Relaxed structures from a DFT study of these cases:
- the reaction N-H* + Ru(EtCp)2 → N-Ru(EtCp)* + EtCpH (Ru(EtCp)2 = bis(ethylcyclopentadienyl)ruthenium) at a full inhibitor layer of acetylacetone (enol) (bound by Hacac + NH2* → C5H7O2* + NH3; 3.4 per nm²), less one molecule per cell, on amorphous Si3N4 with 4.3 NH2 and 4.3 NH per nm²
- bis(ethylcyclopentadienyl)ruthenium adsorbed on a full inhibitor layer of acetylacetone (enol) (bound by Hacac + NH2* → C5H7O2* + NH3; 3.4 per nm²), less one molecule per cell, on amorphous Si3N4 with 4.3 NH2 and 4.3 NH per nm²
- the reaction [C5H7O2]* + Ru(EtCp)2 → EtCp* + [C5H7O2]Ru(EtCp) (Ru(EtCp)2 = bis(ethylcyclopentadienyl)ruthenium) at a full inhibitor layer of acetylacetone (enol) (bound by Hacac + NH2* → C5H7O2* + NH3; 3.4 per nm²), less one molecule per cell, on amorphous Si3N4 with 4.3 NH2 and 4.3 NH per nm²
- the reaction [C5H7O2]* + Ru(EtCp)2 → EtCp* + [C5H7O2]Ru(EtCp) (Ru(EtCp)2 = bis(ethylcyclopentadienyl)ruthenium) at a full inhibitor layer of acetylacetone (enol) (bound by Hacac + NH2* → C5H7O2* + NH3; 3.4 per nm²) on amorphous Si3N4 with 4.3 NH2 and 4.3 NH per nm²
- the reaction N-H* + Ru(EtCp)2 → N-Ru(EtCp)* + EtCpH (Ru(EtCp)2 = bis(ethylcyclopentadienyl)ruthenium) at a full inhibitor layer of acetylacetone (enol) (bound by Hacac + NH2* → C5H7O2* + NH3; 3.4 per nm²) on amorphous Si3N4 with 4.3 NH2 and 4.3 NH per nm²
- bis(ethylcyclopentadienyl)ruthenium adsorbed on a full inhibitor layer of acetylacetone (enol) (bound by Hacac + NH2* → C5H7O2* + NH3; 3.4 per nm²) on amorphous Si3N4 with 4.3 NH2 and 4.3 NH per nm²

They can include metastable forms and reference structures, such as a clean host or a free molecule. Learned potentials proposed many of the starting structures, and made any amorphous part.

A slab (C29H61N43O6RuSi31), relaxed in r2SCAN+rVV10 with the first 39 atoms held:
171
Lattice="10.7284 0 0 0.5929 10.8538 0 0 0 30" pbc="T T F"
H 2.188 4.547 6
H 5.754 2.33 6.18
H 10.494 4.261 6.169
H 3.997 7.335 6.398
H 6.981 8.052 6.417
H 3.483 2.948 6.589
H 6.258 10.457 6.727
H 5.228 4.859 6.786
Si 1.007 4.577 6.898
H 1.956 8.568 7.009
H 10.335 1.802 7.178
N 3.734 6.919 7.282
Si 5.192 1.868 7.478
N 3.711 2.662 7.536
N 8.811 6.255 7.483
H 2.967 10.382 7.474
N 5.474 0.144 7.553
H 8.732 0.884 7.606
H 11.187 8.916 7.608
N 0.959 6.191 7.706
Si 7.428 7.49 7.714
N 8.138 0.096 7.828
Si 4.791 5.75 7.882
Si 2.231 7.385 7.867
N 10.335 8.554 8.019
N 1.193 3.546 8.275
Si 10.277 6.88 8.401
N 3.258 10.443 8.433
Si 10.619 2.415 8.501
N 6.178 6.616 8.522
Si 6.697 0.455 8.707
N 6.376 2.136 8.839
Si 2.889 3.427 8.774
Si 9.291 9.658 8.783
Si 8.696 4.95 8.914
N 7.897 8.588 8.904
N 9.094 3.269 8.985
N 3.942 4.813 9.137
N 2.371 7.853 9.543
N 0.547 1.138 9.549
Si 2.266 0.796 9.614
Si 3.491 9.26 9.631
Si 7.499 3.025 9.842
N 9.782 5.975 9.791
N 7.274 4.738 9.893
N 3.065 2.27 10.009
N 4.985 8.626 10.01
Si 6.643 8.921 10.039
Si 6.426 6.196 10.217
N 7.106 10.534 10.337
N 9.651 10.542 10.299
Si 3.935 5.088 10.829
N 3.432 10.561 10.803
Si 10.534 0.267 10.881
Si 1.971 7.072 11.105
N 7.04 7.588 11.098
N 2.315 5.343 11.312
N 5.017 6.284 11.251
Si 10.02 5.765 11.449
N 7.795 2.449 11.454
Si 8.435 10.361 11.5
Si 3.659 2.447 11.63
N 4.64 3.786 11.605
Si 4.719 7.947 11.63
N 0.978 9.685 11.597
N 0.387 7.056 11.74
N 10.505 4.124 11.797
N 3.046 7.992 12.143
N 4.737 1.266 12.24
N 10.495 1.363 12.246
Si 9.429 2.771 12.288
Si 1.42 4.237 12.333
N 8.983 8.876 12.312
Si 4.382 10.704 12.257
Si 10.651 8.578 12.407
Si 6.462 1.756 12.549
H 5.141 3.975 12.472
N 8.707 6.033 12.536
Si 7.955 7.54 12.512
N 2.212 2.712 12.607
N 5.267 9.281 12.599
Si 2.145 9.36 12.838
N 7.391 0.375 12.898
Si 1.263 1.372 13.199
N 2.938 10.835 13.303
H 8.899 5.617 13.443
H 5.76 9.28 13.487
H 7.774 10.646 13.703
N 6.21 2.881 13.81
H 3.696 6.027 13.825
N 9.07 3.13 13.93
O 1.201 4.912 13.857
O 7.163 7.831 13.945
N 0.869 8.792 13.86
H 6.277 5.369 14.087
H 7.067 3.275 14.188
H 9.677 3.811 14.378
H 3.769 4.36 14.399
H 8.994 2.315 14.524
H 5.58 2.585 14.544
H 0.977 8.079 14.57
C 3.424 5.366 14.655
O 0.727 1.586 14.763
C 1.95 5.39 14.836
H 10.186 10.801 14.872
C 6.655 5.762 15.033
C 6.641 7.238 15.014
H 3.395 1.52 15.21
H 7.684 5.411 15.155
O 6.364 10.204 15.209
O 9.815 5.677 15.383
H 3.931 5.708 15.554
C 9.218 0.054 15.889
C 1.389 1.249 15.889
H 6.074 5.361 15.859
H 8.869 1.083 16.018
C 2.75 1.832 16.037
H 2.686 2.925 16.025
C 1.372 5.905 15.959
C 6.151 7.986 16.042
C 6.122 9.43 16.142
H 8.974 10.233 16.059
C 10.677 6.046 16.187
H 6.913 1.852 16.401
H 2.039 6.276 16.727
C 0.846 0.47 16.852
H 5.8 7.429 16.902
C 10.874 10.652 16.915
H 3.201 1.507 16.972
C 6.845 2.728 17.031
H 8.952 3.501 17.118
C 7.918 3.592 17.42
H 4.665 2.79 17.536
C 10.276 6.698 17.482
H 9.2 6.856 17.496
C 5.74 9.982 17.493
H 5.428 0.178 17.569
C 5.645 3.226 17.63
H 10.779 7.658 17.618
H 4.655 9.889 17.619
H 1.466 0.283 17.721
O 10.647 9.902 17.864
C 7.373 4.608 18.269
H 10.568 6.06 18.322
H 6.208 9.415 18.3
C 5.962 4.39 18.402
H 4.765 6.144 18.507
H 3.133 4.274 18.594
H 7.928 5.404 18.744
C 4.99 5.267 19.131
Ru 7.064 2.67 19.185
H 10.21 3.696 19.199
H 8.622 10.771 19.248
H 10.333 1.18 19.304
C 3.682 4.574 19.49
C 7.729 0.726 19.901
H 1.024 3.139 19.869
C 10.675 3.18 20.041
H 5.471 5.658 20.032
H 3.873 3.676 20.081
H 3.032 5.236 20.065
H 5.526 0.41 20.197
C 10.097 1.778 20.186
C 6.414 0.989 20.399
C 8.617 1.733 20.404
H 10.507 3.784 20.935
H 10.582 1.272 21.031
C 6.48 2.163 21.214
C 7.834 2.62 21.215
H 5.655 2.623 21.737
H 8.202 3.495 21.73

A slab (C15H43N43O6Si31), relaxed in r2SCAN+rVV10 with the first 39 atoms held:
138
Lattice="10.7284 0 0 0.5929 10.8538 0 0 0 27.5" pbc="T T F"
H 2.188 4.547 6
H 5.754 2.33 6.18
H 10.494 4.261 6.169
H 3.997 7.335 6.398
H 6.981 8.052 6.417
H 3.483 2.948 6.589
H 6.258 10.457 6.727
H 5.228 4.859 6.786
Si 1.007 4.577 6.898
H 1.956 8.568 7.009
H 10.335 1.802 7.178
N 3.734 6.919 7.282
Si 5.192 1.868 7.478
N 3.711 2.662 7.536
N 8.811 6.255 7.483
H 2.967 10.382 7.474
N 5.474 0.144 7.553
H 8.732 0.884 7.605
H 11.187 8.916 7.608
N 0.959 6.191 7.706
Si 7.428 7.49 7.714
N 8.138 0.096 7.828
Si 4.791 5.75 7.882
Si 2.231 7.385 7.867
N 10.335 8.554 8.019
N 1.193 3.546 8.275
Si 10.277 6.88 8.401
N 3.258 10.443 8.433
Si 10.619 2.415 8.501
N 6.178 6.616 8.522
Si 6.697 0.455 8.707
N 6.376 2.136 8.839
Si 2.889 3.427 8.774
Si 9.291 9.658 8.783
Si 8.696 4.95 8.914
N 7.897 8.588 8.904
N 9.094 3.269 8.985
N 3.942 4.813 9.137
N 2.371 7.853 9.543
N 0.548 1.138 9.549
Si 2.267 0.796 9.614
Si 3.491 9.26 9.631
Si 7.498 3.025 9.843
N 9.781 5.977 9.792
N 7.275 4.739 9.894
N 3.069 2.27 10.008
N 4.986 8.624 10.005
Si 6.643 8.922 10.039
Si 6.425 6.196 10.217
N 7.106 10.533 10.337
N 9.651 10.541 10.299
Si 3.935 5.089 10.829
N 3.433 10.561 10.803
Si 10.535 0.266 10.881
Si 1.97 7.076 11.104
N 7.04 7.587 11.1
N 2.314 5.346 11.313
N 5.016 6.286 11.251
N 7.791 2.453 11.457
Si 10.019 5.765 11.45
Si 8.435 10.359 11.499
Si 3.661 2.45 11.629
N 4.644 3.789 11.607
Si 4.719 7.95 11.626
N 0.979 9.685 11.595
N 0.386 7.056 11.742
N 10.501 4.122 11.796
N 3.047 7.998 12.139
N 4.739 1.267 12.239
N 10.497 1.362 12.246
Si 9.427 2.768 12.291
Si 1.416 4.24 12.331
N 8.982 8.875 12.315
Si 4.382 10.707 12.258
Si 10.652 8.58 12.41
H 5.129 3.983 12.482
N 8.709 6.031 12.543
Si 7.956 7.538 12.514
Si 6.462 1.754 12.553
N 2.214 2.719 12.601
N 5.265 9.282 12.594
Si 2.145 9.366 12.839
N 7.393 0.373 12.896
Si 1.267 1.381 13.198
N 2.939 10.841 13.305
H 8.928 5.64 13.457
H 5.796 9.29 13.459
H 7.784 10.648 13.706
N 6.213 2.862 13.837
H 3.598 6.166 13.764
N 9.065 3.101 13.938
O 1.182 4.913 13.854
N 0.87 8.799 13.86
O 7.168 7.822 13.953
H 6.291 5.333 14.119
H 7.091 3.228 14.203
H 9.65 3.804 14.383
H 3.779 4.519 14.375
H 9.045 2.278 14.526
H 5.617 2.507 14.575
C 3.38 5.51 14.613
H 0.965 8.107 14.592
O 0.737 1.623 14.753
C 1.911 5.45 14.817
H 9.598 0.041 14.87
C 6.588 7.243 14.998
C 6.639 5.766 15.059
H 7.675 5.448 15.206
O 6.341 10.208 15.16
H 3.405 1.736 15.251
O 9.77 5.596 15.396
H 3.879 5.906 15.493
C 1.415 1.346 15.889
H 2.556 3.133 15.93
H 6.039 5.379 15.879
C 9.888 10.838 15.914
C 2.715 2.058 16.04
C 1.319 5.924 15.951
C 6.004 7.998 15.971
C 5.932 9.442 16.038
H 9.122 10.073 16.035
H 8.878 0.956 16.2
C 10.624 5.93 16.225
H 1.973 6.322 16.716
C 0.936 0.498 16.823
H 5.577 7.451 16.801
C 11.054 10.519 16.811
H 3.167 1.857 17.008
H 4.187 10.067 17.063
C 5.263 10.012 17.263
H 5.036 0.167 17.444
C 10.21 6.403 17.589
O 10.992 9.577 17.596
H 1.559 0.336 17.694
H 10.359 7.487 17.652
H 9.159 6.174 17.757
H 5.406 9.391 18.147
H 10.827 5.95 18.367

A slab (C15H43N43O6Si31), relaxed in r2SCAN+rVV10 with the first 39 atoms held:
138
Lattice="10.7284 0 0 0.5929 10.8538 0 0 0 27.5" pbc="T T F"
H 2.188 4.547 6
H 5.754 2.33 6.18
H 10.494 4.261 6.169
H 3.997 7.335 6.398
H 6.981 8.052 6.417
H 3.483 2.948 6.589
H 6.258 10.457 6.727
H 5.228 4.859 6.786
Si 1.007 4.577 6.898
H 1.956 8.568 7.009
H 10.335 1.802 7.178
N 3.734 6.919 7.282
Si 5.192 1.868 7.478
N 3.711 2.662 7.536
N 8.811 6.255 7.483
H 2.967 10.382 7.474
N 5.474 0.144 7.553
H 8.732 0.884 7.605
H 11.187 8.916 7.608
N 0.959 6.191 7.706
Si 7.428 7.49 7.714
N 8.138 0.096 7.828
Si 4.791 5.75 7.882
Si 2.231 7.385 7.867
N 10.335 8.554 8.019
N 1.193 3.546 8.275
Si 10.277 6.88 8.401
N 3.258 10.443 8.433
Si 10.619 2.415 8.501
N 6.178 6.616 8.522
Si 6.697 0.455 8.707
N 6.376 2.136 8.839
Si 2.889 3.427 8.774
Si 9.291 9.658 8.783
Si 8.696 4.95 8.914
N 7.897 8.588 8.904
N 9.094 3.269 8.985
N 3.942 4.813 9.137
N 2.371 7.853 9.543
Si 2.257 0.797 9.61
N 0.536 1.132 9.556
Si 3.485 9.263 9.632
Si 7.501 3.026 9.841
N 9.794 5.966 9.79
N 7.275 4.738 9.894
N 3.065 2.266 10.002
N 4.986 8.641 10.011
Si 6.645 8.918 10.039
Si 6.426 6.198 10.215
N 7.106 10.53 10.346
N 9.652 10.509 10.321
Si 3.932 5.097 10.825
N 3.422 10.567 10.799
Si 10.534 0.257 10.901
Si 1.961 7.077 11.109
N 7.053 7.585 11.087
N 5.013 6.294 11.238
N 2.312 5.347 11.315
N 7.802 2.45 11.454
Si 10.022 5.76 11.456
Si 8.427 10.34 11.516
Si 3.666 2.449 11.617
N 4.651 3.787 11.58
Si 4.7 7.954 11.621
N 0.972 9.683 11.639
N 11.102 7.062 11.743
N 10.517 4.123 11.811
N 3.036 7.993 12.141
N 4.747 1.268 12.234
Si 4.39 10.698 12.241
N 10.507 1.363 12.262
Si 9.444 2.77 12.296
H 5.155 3.993 12.44
Si 1.431 4.24 12.351
Si 10.645 8.572 12.442
N 8.957 8.864 12.388
Si 6.464 1.775 12.544
N 8.718 6.034 12.539
Si 7.914 7.516 12.531
N 2.228 2.712 12.593
N 5.29 9.277 12.598
N 7.399 0.393 12.905
Si 2.153 9.349 12.876
Si 1.288 1.374 13.206
H 8.565 5.331 13.255
N 2.959 10.83 13.302
H 5.22 9.032 13.593
H 7.821 10.664 13.714
N 6.214 2.907 13.803
H 3.705 6.084 13.758
N 9.053 3.182 13.913
O 1.242 4.882 13.896
O 6.955 7.566 13.913
N 0.872 8.78 13.892
H 3.848 4.351 14.086
H 7.026 3.391 14.168
H 9.737 3.728 14.439
H 8.771 2.405 14.496
H 5.518 2.704 14.504
C 3.534 5.309 14.508
H 0.995 8.098 14.629
O 0.809 1.62 14.779
H 9.479 0.099 14.909
C 2.091 5.235 14.859
O 4.321 8.273 14.996
H 9.306 8.438 14.984
H 3.479 1.624 15.116
H 9.136 6.696 15.222
C 7.299 7.77 15.193
H 4.145 5.531 15.379
C 8.743 7.67 15.523
C 1.527 1.216 15.857
C 9.325 0.197 15.987
C 2.87 1.846 15.999
O 10.118 4.804 16.032
H 2.754 2.932 16.063
C 1.652 5.516 16.116
C 4.943 8.202 16.058
H 9.24 1.263 16.211
C 6.378 8.04 16.164
H 9.01 10.528 16.284
C 0.308 5.359 16.636
H 8.929 7.816 16.584
C 1.048 0.315 16.739
C 11.091 10.464 16.73
H 2.401 5.878 16.809
H 3.385 1.485 16.888
H 6.789 8.118 17.163
H 3.132 8.449 17.185
C 4.194 8.287 17.367
O 10.965 9.43 17.38
H 1.712 0.018 17.541
H 4.34 7.369 17.944
C 10.809 5.928 18.015
H 10.962 7.011 17.996
H 4.592 9.099 17.981
H 9.798 5.702 18.349
H 0.804 5.515 18.723

A slab (C29H61N43O6RuSi31), relaxed in r2SCAN+rVV10 with the first 39 atoms held:
171
Lattice="10.7284 0 0 0.5929 10.8538 0 0 0 30" pbc="T T F"
H 2.188 4.547 6
H 5.754 2.33 6.18
H 10.494 4.261 6.169
H 3.997 7.335 6.398
H 6.981 8.052 6.417
H 3.483 2.948 6.589
H 6.258 10.457 6.727
H 5.228 4.859 6.786
Si 1.007 4.577 6.898
H 1.956 8.568 7.009
H 10.335 1.802 7.178
N 3.734 6.919 7.282
Si 5.192 1.868 7.478
N 3.711 2.662 7.536
N 8.811 6.255 7.483
H 2.967 10.382 7.474
N 5.474 0.144 7.553
H 8.732 0.884 7.606
H 11.187 8.916 7.608
N 0.959 6.191 7.706
Si 7.428 7.49 7.714
N 8.138 0.096 7.828
Si 4.791 5.75 7.882
Si 2.231 7.385 7.867
N 10.335 8.554 8.019
N 1.193 3.546 8.275
Si 10.277 6.88 8.401
N 3.258 10.443 8.433
Si 10.619 2.415 8.501
N 6.178 6.616 8.522
Si 6.697 0.455 8.707
N 6.376 2.136 8.839
Si 2.889 3.427 8.774
Si 9.291 9.658 8.783
Si 8.696 4.95 8.914
N 7.897 8.588 8.904
N 9.094 3.269 8.985
N 3.942 4.813 9.137
N 2.371 7.853 9.543
Si 2.258 0.799 9.614
N 0.537 1.137 9.56
Si 3.48 9.264 9.634
N 9.796 5.965 9.784
Si 7.486 3.03 9.875
N 7.271 4.745 9.886
N 3.075 2.269 10.006
N 4.98 8.642 10.012
Si 6.638 8.92 10.029
Si 6.43 6.202 10.211
N 7.098 10.526 10.343
N 9.646 10.504 10.315
Si 3.952 5.085 10.822
N 3.413 10.565 10.805
Si 10.516 0.273 10.901
Si 1.978 7.071 11.099
N 7.043 7.594 11.086
N 5.019 6.292 11.238
N 2.335 5.346 11.307
Si 10.041 5.762 11.444
N 7.768 2.53 11.523
Si 8.413 10.312 11.502
Si 3.692 2.436 11.622
N 4.678 3.783 11.608
Si 4.704 7.955 11.62
N 0.392 7.059 11.723
N 0.96 9.707 11.653
N 10.554 4.133 11.798
N 3.038 7.994 12.133
N 4.758 1.248 12.221
Si 4.389 10.701 12.242
N 10.48 1.391 12.255
Si 9.423 2.82 12.285
Si 1.457 4.243 12.333
Si 10.659 8.557 12.429
N 8.976 8.842 12.38
H 5.064 4.033 12.512
N 8.735 6.031 12.523
Si 7.926 7.503 12.513
N 2.242 2.714 12.59
N 5.266 9.271 12.614
Si 6.45 1.773 12.718
N 7.34 0.318 12.868
Si 2.152 9.351 12.867
Si 1.278 1.396 13.182
H 8.572 5.268 13.183
N 2.936 10.846 13.311
H 3.843 5.873 13.418
H 5.208 9.027 13.607
H 7.873 0.159 13.707
N 9.044 3.363 13.858
O 1.321 4.919 13.888
O 6.928 7.53 13.881
N 0.896 8.723 13.881
N 6.233 2.592 14.192
H 6.613 3.527 14.187
H 3.924 4.31 14.264
H 8.365 2.841 14.398
H 9.807 3.697 14.438
C 3.645 5.367 14.361
H 9.882 0.11 14.489
H 1.069 7.967 14.533
H 6.878 10.42 14.613
O 0.702 1.715 14.699
C 2.208 5.445 14.722
H 9.331 7.982 14.881
H 3.843 0.648 14.967
H 4.269 5.822 15.12
O 4.327 8.3 15.089
C 7.266 7.536 15.17
H 7.054 4.777 15.271
H 9.002 6.307 15.282
H 9.27 9.955 15.313
C 9.916 10.823 15.404
C 8.699 7.334 15.493
H 8.704 0.862 15.564
C 6.477 10.745 15.558
C 4.574 0.464 15.738
H 2.991 2.635 15.811
C 1.816 5.978 15.92
C 1.104 1.616 15.969
H 1.574 3.618 16.148
C 4.959 8.056 16.118
O 10.436 4.954 16.224
C 6.354 7.698 16.172
C 7.087 4.51 16.327
Ru 6.104 1.915 16.379
C 2.057 2.673 16.379
H 8.901 3.107 16.35
H 2.584 6.499 16.472
H 8.906 7.552 16.539
C 0.563 5.761 16.6
C 10.785 10.657 16.612
C 7.88 3.271 16.662
C 0.574 0.712 16.831
H 4.822 4.549 16.781
C 7.079 10.601 16.825
C 5.77 4.045 16.909
H 7.494 5.384 16.852
H 8.05 10.177 17.036
C 4.399 0.671 17.117
H 6.773 7.633 17.169
H 3.267 8.561 17.344
H 2.27 2.65 17.447
C 4.268 8.147 17.463
O 10.472 9.842 17.487
H 3.52 1.06 17.601
H 11.11 7.598 17.721
C 5.57 0.226 17.806
H 0.975 0.698 17.839
C 7.421 2.773 17.9
C 0.38 6.517 17.895
H 4.209 7.153 17.921
C 6.071 3.251 18.046
H 4.846 8.769 18.148
H 8.767 1.196 18.39
H 10.17 6.223 18.364
H 10.007 3.367 18.525
H 1.208 6.302 18.577
C 8.308 2.061 18.874
H 5.407 3.028 18.87
C 5.673 0.068 19.296
H 7.082 8.915 19.324
C 9.413 3.002 19.365
H 8.313 10.167 19.383
H 7.741 1.689 19.727
C 7.314 9.902 19.73
H 5.279 10.606 19.654
H 5.854 1.029 19.785
H 8.993 3.869 19.879
H 10.074 2.481 20.06
H 7.341 9.819 20.817

A slab (C22H51N43O6RuSi31), relaxed in r2SCAN+rVV10 with the first 39 atoms held:
154
Lattice="10.7284 0 0 0.5929 10.8538 0 0 0 30" pbc="T T F"
H 2.188 4.547 6
H 5.754 2.33 6.18
H 10.494 4.261 6.169
H 3.997 7.335 6.398
H 6.981 8.052 6.417
H 3.483 2.948 6.589
H 6.258 10.457 6.727
H 5.228 4.859 6.786
Si 1.007 4.577 6.898
H 1.956 8.568 7.009
H 10.335 1.802 7.178
N 3.734 6.919 7.282
Si 5.192 1.868 7.478
N 3.711 2.662 7.536
N 8.811 6.255 7.483
H 2.967 10.382 7.474
N 5.474 0.144 7.553
H 8.732 0.884 7.606
H 11.187 8.916 7.608
N 0.959 6.191 7.706
Si 7.428 7.49 7.714
N 8.138 0.096 7.828
Si 4.791 5.75 7.882
Si 2.231 7.385 7.867
N 10.335 8.554 8.019
N 1.193 3.546 8.275
Si 10.277 6.88 8.401
N 3.258 10.443 8.433
Si 10.619 2.415 8.501
N 6.178 6.616 8.522
Si 6.697 0.455 8.707
N 6.376 2.136 8.839
Si 2.889 3.427 8.774
Si 9.291 9.658 8.783
Si 8.696 4.95 8.914
N 7.897 8.588 8.904
N 9.094 3.269 8.985
N 3.942 4.813 9.137
N 2.371 7.853 9.543
Si 2.255 0.794 9.612
N 0.533 1.138 9.565
Si 3.49 9.263 9.631
Si 7.512 3.022 9.834
N 9.79 5.961 9.795
N 7.275 4.735 9.895
N 3.062 2.262 9.998
N 4.99 8.637 10.009
Si 6.65 8.916 10.043
Si 6.424 6.193 10.215
N 7.099 10.532 10.345
N 9.64 10.519 10.327
Si 3.924 5.096 10.826
N 3.423 10.564 10.801
Si 10.519 0.27 10.904
Si 1.953 7.074 11.101
N 7.069 7.574 11.083
N 5.009 6.295 11.235
N 2.294 5.345 11.299
N 7.839 2.442 11.434
Si 10.009 5.765 11.462
Si 8.407 10.382 11.529
Si 3.659 2.446 11.614
N 4.624 3.793 11.593
Si 4.691 7.952 11.615
N 0.968 9.7 11.64
N 11.09 7.069 11.73
N 10.489 4.132 11.87
N 3.031 7.987 12.131
N 4.742 1.273 12.236
Si 4.398 10.704 12.24
N 10.492 1.367 12.282
Si 9.41 2.756 12.315
Si 1.429 4.239 12.351
Si 10.639 8.581 12.426
N 8.951 8.899 12.398
H 5.056 3.956 12.511
Si 7.91 7.548 12.535
Si 6.447 1.847 12.576
N 2.212 2.706 12.585
N 8.696 6.045 12.558
N 5.288 9.272 12.587
N 7.363 0.434 12.918
Si 2.157 9.343 12.862
Si 1.297 1.365 13.197
H 6.868 3.866 13.299
N 2.96 10.823 13.306
H 8.838 5.601 13.457
H 3.788 5.933 13.638
H 5.226 9.029 13.581
N 6.266 3.128 13.679
H 7.79 10.712 13.734
O 1.293 4.904 13.889
O 6.967 7.615 13.93
N 0.89 8.737 13.87
N 9.073 3.006 14.065
H 3.944 4.286 14.272
H 9.526 3.859 14.417
H 9.633 2.286 14.522
C 3.596 5.298 14.505
H 1.036 8.007 14.557
H 10.36 10.603 14.651
O 0.777 1.604 14.76
C 2.148 5.288 14.83
H 9.415 8.316 14.854
O 4.323 8.293 14.998
C 7.323 8.019 15.156
H 3.408 1.779 15.272
H 4.18 5.683 15.337
H 8.957 6.724 15.446
Ru 7.261 2.837 15.468
C 8.738 7.791 15.528
H 9.158 1.015 15.717
C 9.99 10.808 15.652
H 9.074 10.253 15.831
C 1.435 1.252 15.893
O 10.125 5.052 15.893
C 4.985 8.546 16.006
C 2.722 1.958 16.107
H 2.535 3.036 16.147
C 1.691 5.639 16.066
C 6.433 8.515 16.066
C 0.331 5.538 16.541
H 8.964 8.116 16.541
H 5.484 0.935 16.646
H 4.75 3.559 16.553
H 6.172 5.86 16.6
C 11.013 10.447 16.683
C 0.929 0.36 16.769
H 2.432 6.006 16.766
C 6.095 1.793 16.887
C 5.706 3.159 16.851
H 3.195 1.647 17.036
H 7.871 5.793 17.041
H 6.869 8.765 17.026
H 3.207 8.9 17.144
C 6.861 3.951 17.193
C 7.47 1.739 17.327
C 6.879 5.432 17.314
C 4.282 8.848 17.306
H 8.03 0.836 17.502
C 7.934 3.057 17.532
O 10.807 9.542 17.493
H 1.523 0.151 17.65
H 4.642 9.788 17.734
H 8.93 3.351 17.826
C 10.818 6.089 17.925
H 10.955 7.176 17.915
H 4.508 8.068 18.04
H 9.807 5.858 18.255
H 0.812 5.683 18.637
C 6.532 5.886 18.735
H 6.587 6.973 18.819
H 5.524 5.569 19.015
H 7.226 5.457 19.46
